Relaxed structures from a DFT study of P at the coincidence interface of Mo(110) with O-terminated α-quartz SiO2(0001)

They can include metastable forms and reference structures, such as a clean host or a free molecule. Learned potentials proposed many of the starting structures, and made any amorphous part.

A slab (Mo101O72PSi30, net moment 0.7 μB), relaxed in r2SCAN with the first 35 atoms held:
204
Lattice="-5.4572 7.7176 0 -11.8239 -5.1451 0 0 0 35.64" pbc="T T F"
Si -12.531 -2.792 15.338
Si -7.523 -2.19 15.453
Si -14.877 1.474 15.468
Si -10.098 1.715 15.466
Si -5.642 1.717 15.479
Si -8.305 5.784 15.452
O -11.284 -2.181 16.149
O -13.486 1.748 16.289
O -7.02 1.66 16.337
O -9.639 5.588 16.342
O -8.462 -3.113 16.423
O -1.855 1.932 16.425
O -6.837 -1.115 16.478
O -10.925 0.724 16.47
O -9.459 2.805 16.505
O -16.039 1.476 16.639
O -4.506 1.902 16.625
O -7.241 6.363 16.605
Mo -7.851 2.904 17.947
Mo -13.236 3.101 17.922
Mo -7.103 0.399 17.982
Mo -1.542 0.508 18.017
Mo -12.432 0.595 17.952
Mo -11.426 -2.147 18.101
Mo -5.852 -2.061 18.081
Mo -5.995 5.548 18.121
Mo -8.857 -2.112 18.238
Mo -9.684 0.322 18.194
Mo -16.141 3.01 18.227
Mo -5.123 3.145 18.238
Mo -2.332 3.076 18.17
Mo -10.656 3.222 18.189
Mo -8.697 5.745 18.187
Mo -15.092 0.411 18.263
Mo -4.177 0.569 18.258
P -10.106 1.735 6.202
O -14.186 -0.549 6.623
O -6.831 4.43 6.601
O -3.612 0.625 6.713
O -11.263 -4.103 6.769
O -10.116 0.214 6.79
O -11.028 2.656 7.106
O -12.936 0.307 7.189
O -8.484 1.695 7.362
O -10.025 -3.332 7.468
O -9.537 5.729 7.625
O -5.483 -2.348 7.703
Si -3.795 -0.324 7.939
Si -6.877 3.741 7.981
Si -13.638 -0.827 8.116
Si -9.126 0.254 8.117
Si -11.336 3.866 8.222
Si -10.795 -4.525 8.258
O -8.316 2.795 8.292
O -5.646 2.732 8.361
O -8.13 -0.928 8.489
O -12.888 -2.156 8.574
O -15.547 1.803 8.598
O -12.882 4.232 8.623
O -2.471 -0.587 8.894
O -4.934 0.254 8.997
O -14.424 -0.367 9.442
O -9.974 0.688 9.384
O -7.137 4.608 9.352
Si -7.762 -2.161 9.531
O -11.639 -4.156 9.581
Si -5.419 1.684 9.55
O -10.686 3.28 9.563
Si -15.216 0.95 9.929
Si -7.899 5.894 9.929
Si -12.471 -2.829 9.984
O -6.825 1.466 10.351
Si -10.359 1.923 10.359
O -9.375 5.475 10.433
O -9.039 -2.404 10.497
O -6.531 -1.852 10.533
O -4.417 2.317 10.662
O -4.7 5.601 10.715
O -11.536 -1.812 10.835
O -14.287 1.834 10.921
O -1.867 1.927 10.943
O -11.689 1.454 11.102
O -7.141 6.383 11.284
Si -5.169 -2.043 11.392
O -9.162 2.165 11.384
Si -10.136 -1.976 11.618
Si -7.61 1.87 11.683
Si -3.219 2.336 11.714
Si -13.032 1.736 11.924
Si -5.666 6.19 11.864
O -4.947 -0.736 12.312
O -16.862 2.44 12.323
O -9.789 -0.576 12.365
O -7.084 3.198 12.429
O -3.102 3.791 12.43
O -10.696 4.418 12.425
O -7.501 0.602 12.689
O -10.24 -3.065 12.803
O -12.895 3.123 12.75
O -3.449 1.309 12.938
O -13.178 0.519 12.959
O -5.716 5.265 13.196
Si -10.839 -4.376 13.504
Si -8.675 -0.17 13.472
Si -4.197 0.013 13.506
Si -11.581 3.657 13.534
Si -14.052 -0.663 13.594
Si -6.544 3.993 13.713
O -8.238 -1.539 14.185
O -10.876 2.388 14.232
O -13.075 -1.737 14.265
O -3.078 -0.863 14.277
O -15.138 2.61 14.369
O -12.059 -4.099 14.526
O -5.327 0.414 14.605
O -5.573 3.03 14.557
O -9.057 0.775 14.708
O -7.722 4.453 14.744
O -14.935 0.011 14.78
O -11.842 4.618 14.791
Mo -11.515 1.796 20.225
Mo -8.725 1.765 20.245
Mo -12.398 -3.367 20.34
Mo -9.655 -3.39 20.313
Mo -13.25 -0.812 20.317
Mo -10.596 -0.781 20.329
Mo -7.818 -0.83 20.332
Mo -5.132 -0.786 20.291
Mo -14.177 1.759 20.282
Mo -6.05 1.795 20.289
Mo -3.265 1.77 20.311
Mo -9.641 4.336 20.302
Mo -12.406 4.378 20.336
Mo -6.946 4.356 20.295
Mo -4.183 4.353 20.348
Mo -5.144 6.934 20.295
Mo -2.355 -0.797 20.371
Mo -8.76 -2.07 22.545
Mo -6.011 -2.094 22.534
Mo -15.112 0.492 22.544
Mo -12.376 0.493 22.548
Mo -9.671 0.498 22.514
Mo -6.934 0.483 22.536
Mo -5.111 3.047 22.549
Mo -13.287 3.06 22.535
Mo -10.553 3.055 22.523
Mo -7.842 3.055 22.535
Mo -8.756 5.637 22.541
Mo -11.47 -2.101 22.568
Mo -4.206 0.488 22.555
Mo -1.474 0.487 22.555
Mo -16.018 3.053 22.554
Mo -2.374 3.068 22.561
Mo -6.016 5.62 22.565
Mo -12.382 -3.369 24.794
Mo -9.651 -3.38 24.784
Mo -13.297 -0.801 24.773
Mo -10.563 -0.803 24.788
Mo -7.84 -0.796 24.756
Mo -5.106 -0.798 24.769
Mo -2.378 -0.791 24.793
Mo -14.205 1.772 24.777
Mo -11.474 1.769 24.76
Mo -8.748 1.774 24.757
Mo -6.02 1.779 24.761
Mo -3.289 1.774 24.785
Mo -12.387 4.343 24.75
Mo -9.657 4.345 24.761
Mo -4.194 4.344 24.787
Mo -6.932 4.353 24.761
Mo -5.104 6.923 24.781
Mo -11.485 -2.086 27.034
Mo -8.74 -2.1 27.013
Mo -6.022 -2.081 26.999
Mo -15.112 0.486 26.991
Mo -12.391 0.491 27.006
Mo -9.667 0.477 27.019
Mo -6.926 0.487 27.004
Mo -4.207 0.503 27.015
Mo -1.46 0.49 27.039
Mo -7.835 3.049 27.008
Mo -2.358 3.046 27.043
Mo -16.041 3.074 27.04
Mo -13.287 3.05 27
Mo -10.57 3.073 27.006
Mo -5.115 3.072 26.998
Mo -8.736 5.642 27.024
Mo -6.011 5.631 27.011
Mo -9.583 -3.34 29.094
Mo -10.545 -0.769 29.085
Mo -7.797 -0.765 29.13
Mo -5.153 -0.833 29.132
Mo -2.402 -0.822 29.086
Mo -13.318 -0.7 29.107
Mo -3.362 1.75 29.098
Mo -14.166 1.759 29.134
Mo -11.471 1.818 29.134
Mo -8.749 1.771 29.134
Mo -6.004 1.771 29.138
Mo -12.398 4.349 29.139
Mo -6.93 4.301 29.138
Mo -9.655 4.351 29.132
Mo -4.233 4.365 29.136
Mo -5.083 6.822 29.106

A slab (Mo101O72PSi30, net moment 0.5 μB), relaxed in r2SCAN with the first 35 atoms held:
204
Lattice="-5.4572 7.7176 0 -11.8239 -5.1451 0 0 0 35.64" pbc="T T F"
Si -12.531 -2.792 15.338
Si -7.523 -2.19 15.453
Si -14.877 1.474 15.468
Si -10.098 1.715 15.466
Si -5.642 1.717 15.479
Si -8.305 5.784 15.452
O -11.284 -2.181 16.149
O -13.486 1.748 16.289
O -7.02 1.66 16.337
O -9.639 5.588 16.342
O -8.462 -3.113 16.423
O -1.855 1.932 16.425
O -6.837 -1.115 16.478
O -10.925 0.724 16.47
O -9.459 2.805 16.505
O -16.039 1.476 16.639
O -4.506 1.902 16.625
O -7.241 6.363 16.605
Mo -7.851 2.904 17.947
Mo -13.236 3.101 17.922
Mo -7.103 0.399 17.982
Mo -1.542 0.508 18.017
Mo -12.432 0.595 17.952
Mo -11.426 -2.147 18.101
Mo -5.852 -2.061 18.081
Mo -5.995 5.548 18.121
Mo -8.857 -2.112 18.238
Mo -9.684 0.322 18.194
Mo -16.141 3.01 18.227
Mo -5.123 3.145 18.238
Mo -2.332 3.076 18.17
Mo -10.656 3.222 18.189
Mo -8.697 5.745 18.187
Mo -15.092 0.411 18.263
Mo -4.177 0.569 18.258
P -8.928 -2.941 6.467
O -13.975 -0.388 6.558
O -7.103 4.377 6.798
O -12.922 4.201 7.015
O -9.035 -1.48 7.219
O -0.774 0.01 7.238
O -12.776 0.484 7.213
O -10.124 -3.69 7.333
O -7.944 0.951 7.253
O -4.22 -1.588 7.353
O -2.142 0.595 7.352
O -5.514 -1.865 8.033
O -8.208 2.188 7.988
Si -7.023 3.394 8.018
Si -11.224 -4.631 8.089
Si -13.542 -0.639 8.094
Si -3.298 -0.383 8.146
Si -8.805 -0.173 8.136
Si -11.761 4.358 8.176
O -5.566 2.726 8.321
O -15.84 1.766 8.508
O -10.811 3.09 8.549
O -12.818 -1.98 8.575
O -10.161 0.515 8.716
O -4.34 0.561 8.952
O -7.763 6.604 9.156
O -14.467 -0.252 9.343
O -7.94 -0.632 9.426
O -11.616 -3.99 9.529
O -7.443 4.024 9.496
O -12.693 4.531 9.489
Si -5.21 1.783 9.573
Si -10.433 1.869 9.582
Si -15.32 1.03 9.838
Si -12.463 -2.708 9.976
Si -8.014 5.371 10.13
Si -7.704 -1.922 10.346
O -6.569 1.426 10.387
O -11.734 1.582 10.542
O -9.592 5.212 10.459
O -9.192 2.101 10.64
O -4.362 2.535 10.729
O -4.767 5.627 10.669
O -14.347 1.887 10.834
O -11.615 -1.699 10.917
O -1.871 1.933 10.88
O -9.061 -2.272 11.111
O -6.54 -1.7 11.427
Si -7.769 1.83 11.384
O -7.27 5.854 11.486
Si -12.922 1.785 11.616
Si -5.013 -2.057 11.723
Si -3.131 2.461 11.736
Si -10.38 -1.894 11.927
Si -5.722 6.002 11.897
O -4.433 -0.684 12.307
O -2.909 3.934 12.348
O -7.884 0.556 12.397
O -7.396 3.086 12.384
O -5.286 7.453 12.426
O -12.664 3.15 12.486
O -12.979 0.6 12.745
O -10.194 -0.541 12.796
O -10.373 4.441 12.787
O -10.601 -3.096 12.959
O -3.347 1.513 13.039
O -5.625 4.992 13.149
Si -13.831 -0.548 13.498
Si -8.803 -0.131 13.512
Si -11.527 3.605 13.54
Si -11.027 -4.494 13.574
Si -4.002 0.154 13.583
Si -6.689 3.872 13.606
O -12.959 -1.703 14.223
O -8.213 -1.468 14.2
O -10.959 2.284 14.254
O -2.936 -0.695 14.435
O -15.211 2.588 14.356
O -5.717 2.951 14.492
O -5.272 0.43 14.574
O -12.175 -4.215 14.672
O -14.752 0.067 14.697
O -7.791 4.486 14.654
O -8.944 0.878 14.753
O -11.947 4.513 14.796
Mo -11.515 1.796 20.226
Mo -8.726 1.765 20.245
Mo -12.398 -3.367 20.34
Mo -9.656 -3.39 20.313
Mo -13.25 -0.811 20.318
Mo -10.595 -0.781 20.33
Mo -7.818 -0.83 20.334
Mo -5.131 -0.786 20.291
Mo -14.177 1.759 20.282
Mo -6.05 1.795 20.289
Mo -3.265 1.77 20.311
Mo -9.641 4.336 20.303
Mo -12.406 4.379 20.337
Mo -6.947 4.356 20.296
Mo -4.183 4.353 20.349
Mo -5.144 6.934 20.295
Mo -2.355 -0.797 20.37
Mo -8.76 -2.07 22.546
Mo -6.011 -2.094 22.535
Mo -15.112 0.493 22.544
Mo -12.376 0.493 22.548
Mo -9.671 0.498 22.514
Mo -6.934 0.483 22.536
Mo -5.111 3.047 22.549
Mo -13.287 3.061 22.535
Mo -10.553 3.055 22.523
Mo -7.842 3.055 22.535
Mo -8.756 5.637 22.541
Mo -11.47 -2.101 22.568
Mo -4.206 0.488 22.555
Mo -1.474 0.487 22.556
Mo -16.018 3.053 22.554
Mo -2.374 3.068 22.562
Mo -6.017 5.621 22.565
Mo -12.382 -3.369 24.795
Mo -9.651 -3.38 24.785
Mo -13.297 -0.801 24.773
Mo -10.563 -0.802 24.788
Mo -7.84 -0.796 24.756
Mo -5.106 -0.798 24.769
Mo -2.378 -0.791 24.793
Mo -14.205 1.772 24.778
Mo -11.474 1.769 24.76
Mo -8.748 1.774 24.757
Mo -6.02 1.779 24.761
Mo -3.289 1.774 24.785
Mo -12.387 4.343 24.75
Mo -9.657 4.345 24.762
Mo -4.194 4.344 24.788
Mo -6.932 4.353 24.761
Mo -5.104 6.924 24.781
Mo -11.485 -2.086 27.034
Mo -8.74 -2.1 27.014
Mo -6.022 -2.081 26.999
Mo -15.112 0.486 26.991
Mo -12.391 0.491 27.007
Mo -9.667 0.477 27.019
Mo -6.926 0.487 27.004
Mo -4.207 0.503 27.016
Mo -1.46 0.49 27.039
Mo -7.835 3.049 27.009
Mo -2.358 3.046 27.044
Mo -16.042 3.075 27.04
Mo -13.287 3.05 27
Mo -10.57 3.073 27.007
Mo -5.115 3.072 26.998
Mo -8.736 5.642 27.024
Mo -6.011 5.631 27.011
Mo -9.583 -3.339 29.094
Mo -10.545 -0.769 29.086
Mo -7.797 -0.765 29.13
Mo -5.153 -0.833 29.133
Mo -2.402 -0.821 29.086
Mo -13.318 -0.7 29.107
Mo -14.166 1.759 29.134
Mo -11.471 1.818 29.134
Mo -8.749 1.771 29.134
Mo -6.004 1.772 29.139
Mo -3.362 1.75 29.099
Mo -12.398 4.349 29.139
Mo -6.93 4.301 29.138
Mo -9.655 4.351 29.133
Mo -4.233 4.365 29.136
Mo -5.084 6.822 29.106

A slab (Mo101O72Si30, net moment 3.5 μB), relaxed in r2SCAN with the first 35 atoms held:
203
Lattice="-5.4572 7.7176 0 -11.8239 -5.1451 0 0 0 35.64" pbc="T T F"
Si -12.531 -2.792 15.338
Si -7.523 -2.19 15.453
Si -14.877 1.474 15.468
Si -10.098 1.715 15.466
Si -5.642 1.717 15.479
Si -8.305 5.784 15.452
O -11.284 -2.181 16.149
O -13.486 1.748 16.289
O -7.02 1.66 16.337
O -9.639 5.588 16.342
O -8.462 -3.113 16.423
O -1.855 1.932 16.425
O -6.837 -1.115 16.478
O -10.925 0.724 16.47
O -9.459 2.805 16.505
O -16.039 1.476 16.639
O -4.506 1.902 16.625
O -7.241 6.363 16.605
Mo -7.851 2.904 17.947
Mo -13.236 3.101 17.922
Mo -7.103 0.399 17.982
Mo -1.542 0.508 18.017
Mo -12.432 0.595 17.952
Mo -11.426 -2.147 18.101
Mo -5.852 -2.061 18.081
Mo -5.995 5.548 18.121
Mo -8.857 -2.112 18.238
Mo -9.684 0.322 18.194
Mo -16.141 3.01 18.227
Mo -5.123 3.145 18.238
Mo -2.332 3.076 18.17
Mo -10.656 3.222 18.189
Mo -8.697 5.745 18.187
Mo -15.092 0.411 18.263
Mo -4.177 0.569 18.258
O -13.874 -0.742 6.444
O -7.114 4.469 6.421
O -11.394 3.438 6.737
O -9.095 -0.786 6.865
O -11.149 -3.924 6.953
O -12.67 0.137 7.058
O -4.203 -1.555 7.274
O -2.322 0.394 7.333
O -7.895 1.466 7.453
O -6.686 7.181 7.667
Si -7.064 3.895 7.92
O -5.471 -1.865 7.952
Si -13.509 -0.866 8.013
O -8.275 2.738 8.029
Si -11.616 -4.928 8.11
Si -3.689 -0.2 8.086
Si -8.857 0.241 8.084
Si -11.451 4.269 8.11
O -4.821 0.927 8.248
O -5.634 3.314 8.39
O -16.081 1.552 8.455
O -7.461 -3.087 8.743
O -12.892 -2.18 8.665
O -10.17 0.885 8.783
O -7.479 4.889 9.115
O -14.463 -0.329 9.174
O -8.072 -0.554 9.265
Si -5.28 2.052 9.318
O -10.69 3.433 9.283
O -11.723 -4.223 9.584
O -3.288 -0.532 9.609
Si -15.329 0.906 9.717
Si -7.655 -1.972 9.895
Si -10.404 1.987 9.94
Si -12.38 -2.832 10.041
Si -8.045 5.88 10.215
O -6.536 1.662 10.276
O -4.089 2.429 10.339
O -14.301 1.864 10.548
O -11.316 -1.838 10.738
O -6.258 -1.845 10.7
O -11.691 1.534 10.823
O -4.562 5.454 10.794
O -9.097 2.044 10.899
O -8.768 -2.405 10.988
O -9.145 5.088 11.058
O -1.675 2.01 11.166
O -6.944 6.442 11.234
Si -7.606 1.858 11.461
Si -13.098 1.6 11.599
Si -3.196 2.213 11.646
Si -10.584 5.331 11.689
Si -10.094 -1.94 11.773
Si -5.526 6.126 11.887
O -13.311 0.214 12.428
O -16.666 2.328 12.41
O -7.236 3.15 12.389
O -10.884 3.922 12.395
O -9.911 -0.503 12.511
O -7.542 0.564 12.46
O -3.707 0.951 12.513
O -13.11 2.776 12.736
O -3.28 3.481 12.655
O -5.038 -1.306 12.867
O -10.378 -2.994 12.956
O -5.755 5.183 13.178
Si -8.66 -0.073 13.441
Si -14.069 -0.742 13.475
Si -11.842 3.371 13.545
Si -10.854 -4.376 13.583
Si -4.235 -0.131 13.556
Si -6.639 3.936 13.654
O -13.042 -1.675 14.296
O -8.229 -1.389 14.26
O -2.984 -0.724 14.397
O -11.149 2.187 14.366
O -12.149 -4.132 14.529
O -15.16 2.743 14.539
O -5.662 3.007 14.534
O -14.866 0.12 14.61
O -5.321 0.429 14.618
O -8.957 1.008 14.6
O -12.027 4.501 14.681
O -7.8 4.462 14.685
Mo -11.515 1.796 20.226
Mo -8.725 1.765 20.245
Mo -12.398 -3.367 20.34
Mo -9.656 -3.391 20.313
Mo -13.249 -0.811 20.318
Mo -10.595 -0.781 20.331
Mo -7.818 -0.83 20.334
Mo -5.131 -0.786 20.291
Mo -14.177 1.759 20.283
Mo -6.05 1.795 20.289
Mo -3.264 1.77 20.311
Mo -9.641 4.336 20.303
Mo -12.406 4.378 20.337
Mo -6.947 4.356 20.296
Mo -4.183 4.353 20.349
Mo -5.144 6.934 20.295
Mo -2.355 -0.797 20.371
Mo -8.76 -2.07 22.546
Mo -6.011 -2.094 22.535
Mo -15.112 0.492 22.544
Mo -12.376 0.492 22.548
Mo -9.671 0.498 22.515
Mo -6.934 0.483 22.537
Mo -5.111 3.047 22.549
Mo -13.286 3.06 22.535
Mo -10.553 3.055 22.524
Mo -7.841 3.055 22.535
Mo -8.756 5.637 22.541
Mo -11.469 -2.101 22.568
Mo -4.206 0.488 22.555
Mo -1.473 0.487 22.556
Mo -16.018 3.053 22.554
Mo -2.374 3.068 22.562
Mo -6.016 5.62 22.565
Mo -12.382 -3.369 24.795
Mo -9.651 -3.38 24.785
Mo -13.297 -0.801 24.773
Mo -10.563 -0.803 24.788
Mo -7.84 -0.796 24.757
Mo -5.105 -0.798 24.77
Mo -2.378 -0.791 24.793
Mo -14.205 1.772 24.778
Mo -11.473 1.769 24.76
Mo -8.748 1.774 24.758
Mo -6.02 1.779 24.761
Mo -3.289 1.774 24.785
Mo -12.387 4.343 24.751
Mo -9.657 4.345 24.762
Mo -4.194 4.344 24.788
Mo -6.932 4.353 24.761
Mo -5.104 6.923 24.782
Mo -11.485 -2.086 27.034
Mo -8.74 -2.1 27.014
Mo -6.022 -2.081 27
Mo -15.112 0.486 26.991
Mo -12.391 0.491 27.007
Mo -9.667 0.477 27.02
Mo -6.926 0.487 27.004
Mo -4.206 0.503 27.016
Mo -1.46 0.49 27.04
Mo -7.835 3.049 27.009
Mo -2.358 3.046 27.044
Mo -16.041 3.074 27.041
Mo -13.287 3.05 27
Mo -10.57 3.072 27.007
Mo -5.114 3.072 26.999
Mo -8.736 5.642 27.024
Mo -6.011 5.631 27.011
Mo -9.582 -3.34 29.094
Mo -10.545 -0.769 29.086
Mo -7.796 -0.765 29.13
Mo -5.153 -0.833 29.133
Mo -2.402 -0.822 29.086
Mo -13.318 -0.7 29.107
Mo -3.362 1.75 29.099
Mo -14.166 1.759 29.134
Mo -11.471 1.818 29.134
Mo -8.749 1.771 29.134
Mo -6.004 1.771 29.139
Mo -12.398 4.349 29.139
Mo -6.93 4.301 29.138
Mo -9.655 4.351 29.133
Mo -4.233 4.364 29.136
Mo -5.083 6.822 29.106

A slab (Mo101O72PSi30, net moment 3.5 μB), relaxed in r2SCAN with the first 35 atoms held:
204
Lattice="-5.4572 7.7176 0 -11.8239 -5.1451 0 0 0 35.64" pbc="T T F"
Si -12.531 -2.792 15.338
Si -7.523 -2.19 15.453
Si -14.877 1.474 15.468
Si -10.098 1.715 15.466
Si -5.642 1.717 15.479
Si -8.305 5.784 15.452
O -11.284 -2.181 16.149
O -13.486 1.748 16.289
O -7.02 1.66 16.337
O -9.639 5.588 16.342
O -8.462 -3.113 16.423
O -1.855 1.932 16.425
O -6.837 -1.115 16.478
O -10.925 0.724 16.47
O -9.459 2.805 16.505
O -16.039 1.476 16.639
O -4.506 1.902 16.625
O -7.241 6.363 16.605
Mo -7.851 2.904 17.947
Mo -13.236 3.101 17.922
Mo -7.103 0.399 17.982
Mo -1.542 0.508 18.017
Mo -12.432 0.595 17.952
Mo -11.426 -2.147 18.101
Mo -5.852 -2.061 18.081
Mo -5.995 5.548 18.121
Mo -8.857 -2.112 18.238
Mo -9.684 0.322 18.194
Mo -16.141 3.01 18.227
Mo -5.123 3.145 18.238
Mo -2.332 3.076 18.17
Mo -10.656 3.222 18.189
Mo -8.697 5.745 18.187
Mo -15.092 0.411 18.263
Mo -4.177 0.569 18.258
O -3.886 0.285 6.49
O -6.859 4.26 6.542
O -13.824 -0.546 6.61
O -9.394 -0.779 6.687
O -11.229 -4.001 6.814
O -12.02 2.919 6.925
O -3.332 3.767 7.004
O -8.002 1.274 7.316
O -9.918 -3.286 7.419
O -9.958 5.658 7.543
O -5.911 -2.205 7.769
Si -3.975 -0.499 7.882
Si -8.971 0.088 7.989
O -8.26 2.532 7.99
Si -6.903 3.516 7.963
Si -13.98 -1.157 8.093
Si -11.825 3.932 8.133
Si -10.667 -4.451 8.262
O -5.564 2.691 8.344
O -15.462 1.845 8.549
O -13.079 -2.356 8.648
O -2.563 -0.824 8.64
O -10.205 0.739 8.814
O -4.87 0.251 9.015
O -13.184 4.333 8.97
O -8.113 -0.751 9.071
O -10.796 3.3 9.224
O -7.202 4.451 9.261
O -14.232 -0.262 9.406
O -11.473 -4.099 9.623
Si -5.307 1.69 9.576
Si -7.911 5.781 9.808
Si -7.825 -2.08 9.921
Si -15.125 0.99 9.877
Si -10.45 1.889 9.912
Si -12.439 -2.866 10.033
O -9.354 5.405 10.41
O -6.641 1.543 10.454
O -4.193 2.334 10.564
O -4.631 5.591 10.607
O -6.485 -1.938 10.798
O -11.575 -1.733 10.808
O -11.696 1.45 10.847
O -14.293 1.871 10.944
O -9.184 2.038 10.905
O -9.025 -2.3 10.971
O -1.723 1.795 11.1
O -7.072 6.388 11.054
Si -5.056 -2.097 11.48
Si -7.754 1.778 11.564
Si -3.105 2.329 11.737
Si -5.654 6.102 11.741
Si -10.323 -1.903 11.811
Si -12.938 1.744 11.807
O -4.792 -0.741 12.314
O -16.899 2.285 12.415
O -2.979 3.819 12.371
O -7.729 0.448 12.497
O -7.441 3.041 12.531
O -10.475 4.389 12.547
O -12.764 3.137 12.631
O -10.127 -0.534 12.663
O -10.541 -3.06 12.905
O -13.062 0.55 12.896
O -3.477 1.388 12.995
O -5.822 5.047 12.953
Si -13.954 -0.615 13.542
Si -8.8 -0.183 13.512
Si -4.158 0.046 13.538
Si -11.521 3.65 13.52
Si -10.945 -4.451 13.56
Si -6.674 3.887 13.647
O -8.305 -1.534 14.227
O -13.037 -1.719 14.263
O -3.034 -0.809 14.323
O -10.913 2.356 14.258
O -15.162 2.643 14.402
O -5.639 2.991 14.503
O -12.146 -4.182 14.613
O -5.335 0.403 14.608
O -14.885 0.047 14.709
O -8.981 0.843 14.735
O -7.735 4.463 14.744
O -11.862 4.625 14.754
Mo -11.514 1.795 20.226
Mo -8.726 1.765 20.246
Mo -12.397 -3.368 20.338
Mo -9.654 -3.39 20.314
Mo -13.249 -0.811 20.317
Mo -10.594 -0.782 20.331
Mo -7.817 -0.831 20.334
Mo -5.132 -0.785 20.291
Mo -14.177 1.759 20.283
Mo -6.051 1.794 20.29
Mo -3.265 1.771 20.31
Mo -9.642 4.336 20.303
Mo -12.405 4.378 20.338
Mo -6.947 4.356 20.296
Mo -4.184 4.352 20.348
Mo -5.142 6.934 20.294
Mo -2.355 -0.796 20.369
Mo -8.756 -2.071 22.548
Mo -6.012 -2.095 22.539
Mo -15.109 0.492 22.542
Mo -12.374 0.492 22.548
Mo -9.668 0.498 22.518
Mo -6.936 0.484 22.538
Mo -1.472 0.49 22.549
Mo -5.113 3.047 22.547
Mo -13.283 3.061 22.538
Mo -10.553 3.055 22.526
Mo -7.844 3.055 22.538
Mo -8.757 5.638 22.542
Mo -11.468 -2.099 22.569
Mo -4.207 0.487 22.557
Mo -16.016 3.055 22.551
Mo -2.376 3.066 22.556
Mo -6.02 5.622 22.563
Mo -12.381 -3.37 24.787
Mo -9.646 -3.379 24.786
Mo -13.29 -0.796 24.772
Mo -10.552 -0.807 24.786
Mo -7.84 -0.796 24.765
Mo -5.118 -0.792 24.769
Mo -2.383 -0.794 24.794
Mo -14.207 1.777 24.77
Mo -11.469 1.769 24.763
Mo -8.749 1.776 24.767
Mo -6.026 1.779 24.766
Mo -3.291 1.776 24.777
Mo -12.384 4.343 24.761
Mo -9.658 4.347 24.767
Mo -4.194 4.342 24.78
Mo -6.929 4.35 24.756
Mo -5.102 6.925 24.774
Mo -11.471 -2.094 27.033
Mo -8.724 -2.109 27.027
Mo -6.017 -2.08 27.022
Mo -15.112 0.489 26.982
Mo -12.401 0.465 26.977
Mo -9.668 0.477 27.037
Mo -6.945 0.497 27.017
Mo -4.217 0.508 27.016
Mo -1.453 0.498 27.03
Mo -13.278 3.047 27.011
Mo -2.364 3.039 27.036
Mo -16.034 3.073 27.033
Mo -10.57 3.069 27.012
Mo -7.846 3.058 27.024
Mo -5.119 3.075 26.991
Mo -6.009 5.633 27.002
Mo -8.726 5.665 26.99
Mo -9.564 -3.363 29.111
Mo -10.545 -0.789 29.09
Mo -7.806 -0.762 29.146
Mo -5.16 -0.804 29.13
Mo -2.395 -0.805 29.065
Mo -13.314 -0.725 29.081
Mo -14.197 1.767 29.122
Mo -6.023 1.79 29.142
Mo -3.366 1.755 29.096
Mo -6.908 4.315 29.129
Mo -4.225 4.366 29.126
Mo -5.079 6.833 29.106
Mo -11.518 1.729 29.153
Mo -8.768 1.791 29.227
Mo -12.377 4.33 29.224
Mo -9.603 4.434 29.165
P -10.551 3.066 30.854
